Relaxed point defects in Pd2Sn3 (P63/mmc)

Each is one defect in a periodic cell, named by the atoms that it adds and removes. Nearby atoms may have rearranged, and its site needn't be the most stable one. Unless it was free, the lattice is the bulk crystal's, which may come from another functional.

One interstitial H atom (HPd16Sn24), relaxed in r2SCAN with the lattice free:
41
Lattice="4.4161 7.5744 0 4.3515 -7.5373 0 0 0 -13.1236" pbc="T T T"
Sn 4.413 -2.555 -12.251
Sn 2.224 1.237 -12.251
Sn 6.571 1.219 -12.279
Sn 4.484 5.039 -12.301
Pd 4.299 -5.118 -11.288
Pd 2.23 -1.287 -11.256
Pd 6.605 -1.278 -11.276
Pd 4.425 2.497 -11.276
H 5.212 -4.591 -9.876
Sn 4.417 -0.025 -9.876
Sn 6.573 3.759 -9.876
Sn 2.58 3.94 -9.876
Sn 4.42 7.488 -9.876
Pd 4.299 -5.118 -8.463
Pd 2.23 -1.287 -8.495
Pd 6.605 -1.278 -8.475
Pd 4.425 2.497 -8.475
Sn 4.413 -2.555 -7.5
Sn 2.224 1.237 -7.5
Sn 6.571 1.219 -7.472
Sn 4.484 5.039 -7.45
Sn 4.376 -5.073 -5.67
Sn 2.243 -1.28 -5.673
Sn 6.595 -1.29 -5.66
Sn 4.41 2.495 -5.66
Pd 4.411 -2.552 -4.692
Pd 2.226 1.234 -4.692
Pd 6.606 1.239 -4.69
Pd 4.457 5.023 -4.689
Sn 2.221 -3.809 -3.314
Sn 0.041 -0.034 -3.314
Sn 4.418 -0.024 -3.314
Sn 2.256 3.752 -3.314
Pd 4.411 -2.552 -1.935
Pd 2.226 1.234 -1.935
Pd 6.606 1.239 -1.937
Pd 4.457 5.023 -1.939
Sn 4.376 -5.073 -0.957
Sn 2.243 -1.28 -0.955
Sn 6.595 -1.29 -0.967
Sn 4.41 2.495 -0.967
